Relaxed structures from a DFT study of Pd-Si divacancy in Pd2Si (P-62m)

They can include metastable forms and reference structures, such as a clean host or a free molecule. Learned potentials proposed many of the starting structures, and made any amorphous part.

A periodic cell (Pd71Si35), relaxed in r2SCAN:
106
Lattice="0 -11.2088 0 9.7071 5.6044 0 0 0 14.0048" pbc="T T T"
Pd 0.929 -9.76 0.034
Pd 4.06 -7.065 0.011
Si 9.679 -1.874 0.022
Pd 0.827 -1.498 0.032
Pd 7.327 1.497 0.033
Si 3.27 1.866 0.043
Si 9.693 1.87 0.024
Pd 1.527 -5.56 0.053
Pd 7.969 -5.441 0.056
Si 3.258 -1.873 0.102
Pd 4.782 -0.02 0.126
Pd 7.136 -1.696 0.193
Pd 4.405 -3.983 0.29
Pd 1.962 -7.793 1.797
Pd 5.843 -5.936 1.797
Si 3.267 -5.585 1.797
Si 9.683 -5.605 1.797
Si 6.351 -3.543 1.797
Pd 2.021 -3.371 1.796
Pd 8.724 -3.267 1.797
Pd 2.546 -0.13 1.797
Si 6.507 0.012 1.797
Pd 8.991 -0.024 1.797
Pd 5.188 2.244 1.797
Pd 8.38 3.453 1.796
Pd 4.404 -3.983 3.304
Pd 7.136 -1.696 3.401
Pd 1.527 -5.56 3.541
Pd 7.969 -5.442 3.538
Si 3.258 -1.873 3.491
Pd 4.782 -0.021 3.468
Pd 0.929 -9.761 3.56
Si 6.492 -7.418 3.632
Pd 4.06 -7.065 3.583
Si 9.679 -1.874 3.572
Pd 0.827 -1.498 3.561
Pd 7.327 1.498 3.56
Si 3.27 1.866 3.551
Si 9.692 1.87 3.569
Si 3.302 -5.519 5.246
Pd 2.177 -3.332 5.216
Si 6.439 -0.09 5.238
Pd 8.96 -0.143 5.205
Pd 1.908 -7.77 5.296
Pd 5.784 -5.669 5.333
Si 9.693 -5.561 5.275
Pd 8.581 -3.274 5.339
Pd 5.04 -2.144 5.338
Pd 2.588 -0.04 5.297
Pd 5.172 2.182 5.282
Pd 8.374 3.479 5.276
Si 6.481 -3.712 6.899
Si 6.46 -7.451 7.023
Pd 4.032 -7.095 7.037
Pd 1.509 -5.534 6.973
Pd 8.009 -5.546 7.045
Pd 0.845 -1.505 7.002
Pd 7.351 1.479 6.974
Si 3.249 1.873 7.034
Si 9.693 1.887 7.031
Pd 0.916 -9.751 7.071
Si 0.008 -7.459 7.057
Pd 4.133 -4.147 7.1
Si 3.256 -1.863 7.092
Pd 7.298 -1.474 7.057
Pd 4.78 0.055 7.096
Pd 1.859 -7.721 8.799
Pd 5.804 -5.74 8.799
Si 3.197 -5.616 8.799
Pd 1.975 -3.383 8.799
Pd 8.496 -3.343 8.799
Pd 5.182 -2.184 8.799
Pd 2.544 -0.098 8.799
Si 0.005 -0.015 8.799
Pd 9.031 0.018 8.799
Si 6.514 0.052 8.799
Pd 5.302 2.292 8.799
Pd 8.402 3.42 8.799
Pd 0.915 -9.751 10.527
Si 0.008 -7.459 10.542
Pd 4.133 -4.147 10.499
Si 3.256 -1.863 10.507
Pd 7.298 -1.474 10.541
Pd 4.781 0.055 10.502
Si 6.46 -7.451 10.575
Pd 4.032 -7.095 10.561
Pd 1.509 -5.534 10.626
Pd 8.009 -5.545 10.554
Pd 0.845 -1.505 10.598
Pd 7.351 1.479 10.624
Si 3.249 1.873 10.564
Si 9.693 1.887 10.568
Si 6.481 -3.712 10.698
Pd 1.908 -7.77 12.303
Pd 5.784 -5.67 12.265
Si 9.693 -5.56 12.323
Pd 8.581 -3.273 12.26
Pd 5.04 -2.144 12.261
Pd 2.588 -0.039 12.301
Pd 5.172 2.183 12.316
Pd 8.373 3.48 12.323
Si 3.302 -5.52 12.352
Pd 2.177 -3.333 12.382
Si 6.439 -0.09 12.36
Pd 8.96 -0.143 12.393
Si 6.492 -7.418 13.967

A periodic cell (Pd89Si44), relaxed in r2SCAN:
133
Lattice="0 -11.2088 0 9.7071 5.6044 0 0 0 17.506" pbc="T T T"
Pd 0.939 -9.79 0.031
Si 6.507 -7.443 0.003
Pd 4.038 -7.127 0.029
Pd 4.24 -4.155 0.009
Si 3.258 -1.899 0.032
Si 9.682 -1.837 0.025
Pd 7.211 -1.567 0.011
Pd 0.87 -1.494 0.038
Pd 4.769 0.046 0.012
Pd 7.302 1.501 0.035
Si 9.681 1.884 0.037
Si 3.246 -5.598 1.736
Si 9.682 -5.591 1.745
Pd 8.982 -0.023 1.748
Pd 1.867 -7.764 1.759
Pd 5.789 -5.883 1.766
Pd 2.055 -3.374 1.76
Pd 8.669 -3.255 1.768
Si 6.433 -0.013 1.789
Pd 8.365 3.46 1.752
Pd 4.944 -1.98 1.882
Pd 2.642 -0.046 1.897
Pd 5.074 2.075 1.882
Si 6.471 -3.71 2.63
Pd 0.898 -9.758 3.523
Si 0.009 -7.46 3.548
Pd 4.012 -7.118 3.522
Pd 1.521 -5.559 3.497
Pd 7.942 -5.477 3.475
Pd 4.231 -4.168 3.468
Si 3.213 -1.856 3.535
Pd 7.247 -1.553 3.486
Pd 0.806 -1.499 3.494
Pd 7.296 1.476 3.507
Si 3.255 1.779 3.484
Si 9.681 1.866 3.517
Si 6.433 -7.486 3.552
Pd 2.655 -0.035 5.127
Pd 5.019 2.021 5.125
Si 3.264 -5.603 5.235
Si 9.689 -5.58 5.228
Pd 2.08 -3.359 5.195
Pd 4.979 -2.046 5.173
Si 6.362 -0.038 5.156
Pd 8.984 -0.045 5.211
Pd 8.343 3.478 5.212
Pd 1.88 -7.772 5.267
Pd 5.806 -5.785 5.292
Pd 8.558 -3.317 5.292
Si 6.497 -3.73 6.932
Pd 0.86 -1.502 6.926
Pd 7.272 -1.476 6.942
Pd 7.291 1.494 6.906
Si 9.667 1.88 6.906
Pd 0.933 -9.784 6.993
Si 6.468 -7.45 7.04
Pd 4.05 -7.131 6.998
Pd 8.021 -5.566 7.015
Pd 1.51 -5.539 6.959
Pd 4.144 -4.141 6.968
Si 3.26 -1.881 7.026
Si 9.703 -1.866 6.979
Pd 4.767 0.007 7.044
Si 3.258 1.841 7.047
Pd 1.851 -7.748 8.713
Si 3.218 -5.587 8.722
Pd 5.78 -5.65 8.731
Pd 2.016 -3.358 8.735
Pd 8.513 -3.328 8.707
Si 0.03 -0.03 8.735
Si 6.507 0.005 8.732
Pd 9.006 -0.003 8.701
Pd 5.26 2.23 8.745
Pd 8.434 3.39 8.719
Pd 5.219 -2.238 8.755
Pd 2.547 -0.119 8.762
Si 6.464 -7.461 10.445
Pd 8.003 -5.553 10.45
Pd 0.902 -9.758 10.465
Si 0.006 -7.473 10.468
Pd 4.024 -7.109 10.453
Pd 1.509 -5.561 10.496
Pd 4.12 -4.159 10.499
Si 3.244 -1.882 10.486
Pd 0.82 -1.518 10.539
Pd 7.315 -1.486 10.493
Pd 4.781 0.035 10.465
Pd 7.363 1.478 10.516
Si 3.244 1.856 10.491
Si 9.702 1.866 10.502
Si 6.471 -3.727 10.703
Pd 1.893 -7.772 12.225
Pd 5.802 -5.785 12.19
Pd 8.566 -3.315 12.199
Pd 5.073 -2.141 12.197
Pd 2.553 -0.054 12.216
Pd 5.242 2.246 12.215
Si 3.253 -5.597 12.26
Si 9.655 -5.58 12.255
Pd 2.056 -3.387 12.288
Pd 9.004 -0.079 12.291
Si 6.486 -0.029 12.259
Pd 8.321 3.495 12.279
Si 3.237 -1.881 13.932
Si 3.238 1.865 13.939
Pd 0.908 -9.768 13.966
Si 6.47 -7.464 13.962
Pd 4.021 -7.109 13.972
Pd 1.523 -5.574 14.03
Pd 4.255 -4.152 14.031
Si 9.705 -1.864 13.958
Pd 7.243 -1.6 14.044
Pd 0.826 -1.496 13.979
Pd 4.777 0.06 13.951
Pd 7.343 1.477 14.002
Si 9.704 1.869 14.013
Pd 7.941 -5.457 14.069
Si 6.484 -3.732 15.185
Pd 4.926 -2.044 15.732
Pd 2.568 -0.069 15.729
Pd 5.217 2.231 15.739
Pd 1.9 -7.792 15.767
Pd 5.767 -5.918 15.75
Si 3.252 -5.593 15.777
Pd 2.042 -3.365 15.754
Pd 8.729 -3.233 15.761
Si 0.024 -0.002 15.767
Si 6.463 -0.006 15.767
Pd 8.979 -0.023 15.778
Pd 8.434 3.424 15.77
Pd 1.508 -5.555 17.501
Pd 7.98 -5.461 17.476
Si 3.252 1.854 17.495

A periodic cell (Pd89Si44), relaxed in r2SCAN:
133
Lattice="0 -11.2088 0 9.7071 5.6044 0 0 0 17.506" pbc="T T T"
Pd 0.892 -9.759 0.017
Pd 3.996 -7.128 0.037
Pd 1.508 -5.613 0.042
Pd 7.98 -5.461 0.016
Si 0.027 -3.723 0.041
Si 3.244 -1.915 0.008
Si 9.67 -1.874 0.037
Pd 7.224 -1.597 0.013
Pd 0.885 -1.471 0.04
Pd 4.752 0.065 0.035
Pd 7.379 1.47 -0.001
Si 6.512 3.741 0.03
Si 3.26 -5.591 1.749
Si 6.473 -0.014 1.741
Si 0.008 -11.171 1.794
Pd 5.79 -5.882 1.773
Pd 2.051 -3.371 1.756
Pd 4.954 -2.074 1.771
Pd 8.994 -0.095 1.764
Pd 5.287 2.264 1.764
Pd 8.431 3.44 1.752
Pd 1.876 -7.872 1.902
Pd 8.757 -3.294 1.887
Pd 2.496 0.171 1.888
Si 6.496 -3.751 2.635
Si 3.15 -9.314 3.49
Si 0.022 -7.46 3.54
Pd 4.044 -7.109 3.528
Pd 1.535 -5.554 3.499
Pd 7.976 -5.501 3.491
Pd 4.229 -4.142 3.48
Si 0.012 -3.715 3.522
Pd 7.218 -1.582 3.473
Pd 0.866 -1.455 3.512
Pd 4.773 0.083 3.526
Pd 7.369 1.461 3.502
Si 3.244 -1.829 3.556
Si 6.478 3.721 3.553
Pd 1.879 -7.887 5.132
Pd 2.478 0.244 5.13
Si 0.023 -11.097 5.161
Si 3.266 -5.602 5.232
Pd 2.077 -3.361 5.217
Pd 8.683 -3.29 5.178
Pd 8.995 -0.123 5.2
Si 6.459 -0.027 5.24
Pd 8.412 3.45 5.216
Pd 5.793 -5.754 5.297
Pd 5.031 -2.138 5.297
Pd 5.272 2.255 5.271
Pd 1.506 -5.6 6.931
Pd 8.029 -5.561 6.947
Si 6.464 -3.763 6.94
Si 0.031 -3.709 6.911
Pd 0.884 -1.458 6.911
Pd 0.86 -9.738 7.048
Pd 4.004 -7.127 6.997
Pd 4.113 -4.165 7.02
Si 3.257 -1.879 7.045
Si 9.685 -1.885 7.031
Pd 7.285 -1.521 6.972
Pd 4.743 0.056 7.003
Pd 7.391 1.46 6.964
Si 6.476 3.737 6.984
Si 3.202 -9.348 7.051
Pd 5.805 -5.712 8.711
Si 3.195 -5.618 8.74
Pd 1.956 -3.397 8.724
Pd 5.161 -2.182 8.735
Pd 9.028 -0.068 8.739
Si 6.496 0.005 8.727
Pd 5.308 2.27 8.718
Pd 8.437 3.41 8.706
Si 9.694 5.57 8.737
Pd 1.861 -7.753 8.767
Pd 8.397 -3.402 8.759
Pd 2.538 -0.068 8.75
Si 3.25 -1.869 10.449
Pd 0.877 -9.764 10.47
Si 3.222 -9.343 10.497
Pd 4.042 -7.112 10.47
Pd 1.512 -5.557 10.543
Pd 7.999 -5.593 10.498
Pd 4.134 -4.156 10.454
Si 0.001 -3.732 10.506
Si 9.692 -1.87 10.49
Pd 0.835 -1.513 10.521
Pd 7.281 -1.49 10.503
Pd 4.775 0.068 10.457
Pd 7.373 1.471 10.5
Si 6.469 3.729 10.473
Si 6.48 -3.742 10.711
Pd 1.912 -7.789 12.221
Pd 5.789 -5.762 12.203
Pd 8.553 -3.324 12.201
Pd 5.032 -2.134 12.194
Pd 2.561 -0.061 12.22
Pd 5.267 2.245 12.23
Si 3.284 -5.572 12.26
Si 9.675 -5.604 12.264
Pd 2.103 -3.351 12.284
Pd 8.982 -0.088 12.293
Si 6.47 -0.021 12.266
Pd 8.373 3.45 12.296
Si 9.696 -1.864 13.937
Si 3.232 1.866 13.944
Pd 0.9 -9.773 13.956
Pd 4.03 -7.112 13.97
Pd 1.528 -5.573 13.984
Pd 7.936 -5.473 14.049
Si 0.003 -3.736 14.018
Si 3.244 -1.873 13.967
Pd 7.219 -1.612 14.036
Pd 0.843 -1.496 14.007
Pd 4.777 0.07 13.977
Pd 7.354 1.467 14.035
Si 6.477 3.734 13.962
Pd 4.249 -4.15 14.074
Si 6.47 -3.751 15.201
Pd 1.894 -7.796 15.733
Pd 8.711 -3.244 15.737
Pd 2.56 -0.031 15.744
Si -0.001 -11.2 15.771
Pd 5.779 -5.947 15.766
Si 3.224 -5.626 15.772
Pd 1.986 -3.413 15.775
Pd 4.933 -2.036 15.755
Pd 9.008 -0.087 15.759
Si 6.473 -0.022 15.782
Pd 5.244 2.248 15.771
Pd 8.433 3.444 15.783
Si 3.216 -9.35 17.5
Pd 4.226 -4.182 17.481

A periodic cell (Pd89Si44), relaxed in r2SCAN:
133
Lattice="0 -11.2088 0 9.7071 5.6044 0 0 0 17.506" pbc="T T T"
Pd 0.891 -9.759 0.014
Pd 3.995 -7.129 0.034
Pd 1.507 -5.613 0.04
Pd 7.979 -5.463 0.013
Si 0.026 -3.723 0.038
Si 3.243 -1.916 0.005
Si 9.669 -1.874 0.034
Pd 7.224 -1.597 0.009
Pd 0.885 -1.471 0.038
Pd 4.751 0.065 0.032
Si 6.511 3.74 0.028
Si 3.26 -5.591 1.746
Si 6.472 -0.015 1.738
Pd 8.431 3.439 1.75
Si 0.007 -11.171 1.791
Pd 5.788 -5.881 1.77
Pd 2.051 -3.371 1.754
Pd 4.955 -2.076 1.768
Pd 8.993 -0.098 1.761
Pd 5.286 2.263 1.762
Pd 1.875 -7.872 1.9
Pd 8.755 -3.294 1.884
Pd 2.495 0.172 1.887
Si 6.495 -3.751 2.641
Si 3.149 -9.314 3.488
Si 0.021 -7.462 3.537
Pd 4.043 -7.109 3.525
Pd 1.534 -5.554 3.495
Pd 7.975 -5.502 3.488
Pd 4.227 -4.142 3.479
Si 0.011 -3.715 3.521
Pd 7.218 -1.582 3.471
Pd 0.866 -1.455 3.509
Pd 4.772 0.083 3.523
Pd 7.368 1.46 3.499
Si 6.477 3.72 3.55
Si 3.243 -1.829 3.554
Pd 1.877 -7.888 5.129
Pd 2.477 0.243 5.128
Si 0.023 -11.097 5.159
Si 3.264 -5.603 5.23
Pd 2.074 -3.362 5.214
Pd 8.681 -3.292 5.176
Pd 8.994 -0.122 5.197
Si 6.458 -0.026 5.237
Pd 8.412 3.449 5.212
Pd 5.791 -5.755 5.294
Pd 5.03 -2.137 5.294
Pd 5.271 2.256 5.268
Pd 1.505 -5.601 6.928
Pd 8.028 -5.562 6.944
Si 6.463 -3.763 6.93
Si 0.03 -3.71 6.909
Pd 0.883 -1.459 6.908
Pd 0.858 -9.738 7.046
Pd 4.003 -7.127 6.995
Pd 4.112 -4.164 7.017
Si 3.256 -1.879 7.042
Si 9.684 -1.885 7.029
Pd 7.285 -1.52 6.97
Pd 4.742 0.056 7
Pd 7.39 1.46 6.961
Si 6.475 3.736 6.982
Si 3.201 -9.348 7.053
Pd 5.803 -5.709 8.71
Si 3.194 -5.618 8.737
Pd 1.953 -3.397 8.72
Pd 5.16 -2.183 8.734
Pd 2.537 -0.069 8.747
Pd 9.027 -0.067 8.737
Si 6.495 0.005 8.724
Pd 5.308 2.27 8.715
Pd 8.438 3.408 8.703
Si 9.694 5.569 8.734
Pd 1.859 -7.753 8.764
Pd 8.394 -3.403 8.758
Si 3.249 -1.869 10.447
Pd 0.876 -9.764 10.467
Si 3.221 -9.343 10.496
Pd 4.04 -7.113 10.466
Pd 1.511 -5.557 10.541
Pd 7.999 -5.595 10.494
Pd 4.132 -4.156 10.452
Si 0 -3.733 10.507
Si 9.691 -1.87 10.488
Pd 0.834 -1.513 10.519
Pd 7.28 -1.49 10.5
Pd 4.774 0.068 10.454
Pd 7.372 1.471 10.498
Si 6.468 3.729 10.47
Si 6.479 -3.743 10.698
Pd 1.912 -7.79 12.218
Pd 5.789 -5.762 12.2
Pd 8.55 -3.325 12.198
Pd 5.032 -2.135 12.191
Pd 2.559 -0.06 12.217
Pd 5.265 2.244 12.227
Si 3.284 -5.573 12.258
Si 9.673 -5.603 12.261
Pd 2.103 -3.351 12.281
Pd 8.981 -0.09 12.29
Si 6.468 -0.022 12.263
Pd 8.371 3.45 12.293
Si 9.694 -1.865 13.934
Si 3.231 1.865 13.937
Pd 0.899 -9.773 13.953
Pd 4.029 -7.113 13.968
Pd 1.527 -5.574 13.98
Pd 7.935 -5.474 14.047
Si 0.002 -3.736 14.016
Si 3.244 -1.874 13.964
Pd 7.219 -1.612 14.034
Pd 0.843 -1.496 14.003
Pd 4.776 0.07 13.974
Pd 7.353 1.467 14.031
Si 6.476 3.734 13.959
Pd 4.248 -4.15 14.072
Si 6.469 -3.752 15.201
Pd 1.892 -7.796 15.731
Pd 8.71 -3.245 15.735
Pd 2.56 -0.031 15.741
Si 0 -11.201 15.768
Pd 5.779 -5.948 15.764
Si 3.221 -5.628 15.769
Pd 1.983 -3.415 15.772
Pd 4.933 -2.036 15.753
Pd 9.008 -0.085 15.756
Si 6.472 -0.021 15.779
Pd 5.243 2.248 15.769
Pd 8.435 3.442 15.78
Si 3.215 -9.35 17.501
Pd 4.224 -4.182 17.477
Pd 7.378 1.469 17.504

A periodic cell (Pd89Si44), relaxed in r2SCAN:
133
Lattice="0 -11.2088 0 9.7071 5.6044 0 0 0 17.506" pbc="T T T"
Pd 0.855 -9.761 -0.001
Si 6.47 -7.352 -0.002
Pd 4.078 -7.096 -0.001
Pd 1.484 -5.638 -0.002
Pd 4.157 -4.156 -0.002
Si 3.274 -1.921 -0.001
Si 9.644 -1.909 -0.001
Pd 0.844 -1.498 -0.002
Pd 7.275 -1.505 -0.002
Pd 4.755 -0.01 -0.001
Pd 7.303 1.526 -0.001
Si 3.239 1.851 -0.002
Si 9.683 1.875 -0.002
Pd 8.274 3.602 1.619
Pd 5.838 -5.722 1.731
Si 3.261 -5.604 1.717
Si 9.654 -5.577 1.694
Pd 1.977 -3.415 1.729
Si 6.462 -0.01 1.727
Pd 9.003 0.023 1.741
Pd 5.141 2.18 1.75
Pd 1.968 -7.834 1.75
Pd 8.552 -3.339 1.764
Pd 5.1 -2.158 1.786
Pd 2.549 -0.05 1.76
Si 6.473 -3.707 3.252
Pd 0.786 -1.518 3.442
Pd 0.9 -9.768 3.513
Si 0.017 -7.495 3.488
Si 6.477 -7.427 3.488
Pd 4.077 -7.093 3.505
Pd 1.532 -5.617 3.484
Pd 7.996 -5.528 3.498
Pd 4.125 -4.154 3.474
Si 3.216 -1.883 3.472
Pd 7.334 -1.475 3.479
Pd 4.768 0.013 3.531
Pd 7.327 1.527 3.45
Si 9.703 1.841 3.484
Si 3.25 1.859 3.494
Si 3.249 -5.603 5.244
Pd 1.988 -3.381 5.214
Pd 5.231 -2.237 5.227
Pd 2.538 -0.132 5.232
Si 6.492 0.015 5.234
Pd 9.012 0.045 5.228
Pd 8.353 3.449 5.247
Si 9.704 5.586 5.242
Pd 1.953 -7.811 5.256
Pd 5.792 -5.64 5.268
Pd 8.515 -3.344 5.259
Pd 5.209 2.222 5.255
Pd 0.911 -9.767 6.993
Si 0.022 -7.49 6.983
Si 6.465 -7.442 7.018
Pd 4.075 -7.09 7.021
Pd 1.519 -5.592 6.977
Pd 8.003 -5.551 7.008
Pd 4.092 -4.12 6.996
Si 6.473 -3.71 6.956
Si 3.227 -1.881 6.987
Pd 0.82 -1.514 7.002
Pd 7.345 -1.465 6.992
Pd 4.765 -0.02 6.972
Pd 7.314 1.495 7.013
Si 3.26 1.854 6.981
Si 9.687 1.857 7
Pd 1.906 -7.789 8.752
Si 3.216 -5.594 8.752
Pd 5.783 -5.591 8.751
Pd 1.961 -3.401 8.752
Pd 8.527 -3.339 8.752
Pd 5.235 -2.226 8.751
Pd 2.566 -0.092 8.752
Si 0.015 0.003 8.752
Si 6.463 -0.01 8.752
Pd 9.028 0.021 8.752
Pd 5.151 2.17 8.751
Pd 8.37 3.442 8.752
Pd 0.911 -9.767 10.51
Si 0.022 -7.49 10.52
Si 6.465 -7.442 10.485
Pd 4.075 -7.09 10.482
Pd 1.519 -5.592 10.527
Pd 8.003 -5.551 10.495
Pd 4.092 -4.12 10.507
Si 6.473 -3.71 10.548
Si 3.227 -1.881 10.516
Pd 0.82 -1.514 10.501
Pd 7.344 -1.465 10.511
Pd 4.765 -0.019 10.53
Pd 7.314 1.495 10.49
Si 3.26 1.855 10.522
Si 9.687 1.857 10.503
Pd 1.954 -7.811 12.246
Pd 5.792 -5.641 12.235
Pd 8.515 -3.344 12.245
Pd 5.208 2.222 12.248
Si 3.249 -5.603 12.259
Pd 1.989 -3.382 12.289
Pd 5.23 -2.235 12.276
Pd 2.538 -0.131 12.271
Si 6.492 0.015 12.269
Pd 9.012 0.044 12.275
Pd 8.353 3.449 12.256
Si 9.703 5.586 12.261
Pd 0.9 -9.768 13.99
Si 0.017 -7.494 14.015
Si 6.477 -7.427 14.015
Pd 4.077 -7.093 13.998
Pd 1.532 -5.617 14.019
Pd 7.996 -5.527 14.005
Pd 4.126 -4.154 14.029
Si 3.216 -1.883 14.03
Pd 7.333 -1.475 14.024
Pd 4.768 0.013 13.973
Si 9.704 1.841 14.019
Si 3.25 1.859 14.01
Pd 0.787 -1.518 14.061
Pd 7.327 1.527 14.052
Si 6.474 -3.707 14.253
Pd 8.553 -3.338 15.738
Pd 5.099 -2.158 15.717
Pd 2.549 -0.05 15.743
Pd 1.968 -7.834 15.753
Pd 5.837 -5.723 15.772
Si 3.261 -5.604 15.786
Si 9.654 -5.577 15.809
Pd 1.977 -3.414 15.774
Si 6.462 -0.009 15.776
Pd 9.003 0.024 15.762
Pd 5.142 2.18 15.754
Pd 8.274 3.601 15.883

A periodic cell (Pd89Si44), relaxed in r2SCAN:
133
Lattice="0 -11.2088 0 9.7071 5.6044 0 0 0 17.506" pbc="T T T"
Si 3.234 -9.307 0.008
Pd 0.83 -1.5 0
Si 6.475 -7.454 0.066
Pd 4.104 -7.055 0.095
Pd 4.374 -4.18 0.149
Pd 7.734 -5.405 0.248
Pd 1.913 -7.813 1.748
Si 3.196 -5.572 1.748
Si 9.691 -5.588 1.748
Si 6.373 -3.949 1.75
Pd 1.994 -3.41 1.748
Pd 8.696 -3.176 1.749
Pd 4.962 -2.023 1.748
Pd 9.017 -0.084 1.749
Pd 2.545 -0.021 1.748
Si 6.499 -0.028 1.748
Pd 5.32 2.263 1.748
Pd 8.403 3.431 1.749
Pd 7.736 -5.406 3.251
Pd 4.374 -4.18 3.348
Si 6.475 -7.454 3.431
Pd 4.104 -7.055 3.402
Pd 0.871 -9.764 3.527
Si 3.235 -9.307 3.489
Pd 1.52 -5.602 3.529
Si 0.014 -3.743 3.541
Si 3.262 -1.887 3.513
Pd 7.214 -1.578 3.502
Pd 0.831 -1.5 3.497
Pd 4.761 0.08 3.508
Pd 7.368 1.464 3.505
Si 9.666 -1.871 3.583
Pd 2.022 -7.829 5.232
Si 3.344 -5.593 5.187
Si 9.622 -5.591 5.197
Pd 2.138 -3.368 5.168
Pd 8.989 -0.074 5.238
Si 6.448 -0.017 5.225
Pd 5.222 2.267 5.238
Pd 8.283 3.549 5.162
Pd 5.816 -5.786 5.267
Pd 8.517 -3.365 5.267
Pd 5.011 -2.132 5.285
Pd 2.55 -0.063 5.259
Si 6.457 -3.737 6.738
Pd 1.54 -5.588 6.919
Pd 0.805 -1.525 6.93
Pd 0.888 -9.762 6.989
Si 3.233 -9.33 6.995
Si 0.001 -7.487 6.975
Si 6.466 -7.46 7.043
Pd 4.062 -7.094 7.045
Pd 7.988 -5.55 7.032
Pd 4.134 -4.159 7.006
Si 0.003 -3.76 6.999
Si 3.229 -1.868 7.02
Pd 7.277 -1.509 6.974
Pd 4.768 0.065 7.018
Pd 7.352 1.494 6.959
Pd 1.882 -7.776 8.741
Si 3.206 -5.597 8.75
Pd 1.966 -3.394 8.712
Pd 2.544 -0.089 8.725
Pd 9.022 -0.052 8.699
Si 0.014 -0.01 8.738
Si 6.485 0.001 8.739
Pd 8.402 3.422 8.747
Pd 5.784 -5.639 8.797
Pd 8.515 -3.338 8.761
Pd 5.154 -2.185 8.752
Pd 5.264 2.243 8.773
Pd 0.907 -9.764 10.501
Si 6.47 -7.457 10.502
Pd 4.038 -7.099 10.501
Pd 1.497 -5.579 10.501
Pd 8.018 -5.569 10.502
Pd 4.074 -4.12 10.502
Si 6.463 -3.732 10.502
Si 3.245 -1.861 10.502
Si 9.703 -1.887 10.501
Pd 0.847 -1.504 10.502
Pd 7.31 -1.481 10.501
Pd 4.762 0.031 10.501
Pd 7.368 1.464 10.502
Si 3.244 1.867 10.501
Si 9.705 1.871 10.502
Pd 5.783 -5.64 12.206
Pd 8.516 -3.337 12.242
Pd 5.154 -2.185 12.25
Pd 5.264 2.243 12.23
Pd 1.881 -7.777 12.262
Si 3.206 -5.598 12.253
Pd 1.966 -3.394 12.291
Pd 2.544 -0.088 12.277
Pd 9.022 -0.053 12.304
Si 0.014 -0.009 12.265
Si 6.485 0 12.264
Pd 8.401 3.422 12.256
Pd 0.888 -9.762 14.015
Si 3.232 -9.33 14.008
Si 0.001 -7.487 14.029
Si 6.466 -7.459 13.959
Pd 4.061 -7.094 13.958
Pd 7.987 -5.549 13.971
Pd 4.133 -4.159 13.997
Si 0.002 -3.761 14.004
Si 3.228 -1.868 13.982
Pd 7.277 -1.51 14.029
Pd 4.767 0.065 13.985
Pd 7.351 1.494 14.043
Pd 1.54 -5.588 14.084
Pd 0.805 -1.525 14.073
Si 6.457 -3.737 14.269
Pd 5.816 -5.786 15.736
Pd 8.516 -3.365 15.737
Pd 5.01 -2.131 15.718
Pd 2.55 -0.064 15.744
Pd 2.022 -7.829 15.771
Si 3.344 -5.593 15.816
Si 9.621 -5.591 15.806
Pd 2.138 -3.367 15.835
Pd 8.989 -0.073 15.765
Si 6.447 -0.017 15.778
Pd 5.222 2.267 15.765
Pd 8.282 3.549 15.841
Si 9.666 -1.871 17.42
Pd 0.871 -9.764 17.476
Pd 1.52 -5.602 17.474
Si 0.014 -3.743 17.462
Si 3.262 -1.887 17.49
Pd 7.214 -1.578 17.501
Pd 4.761 0.081 17.495
Pd 7.368 1.464 17.498
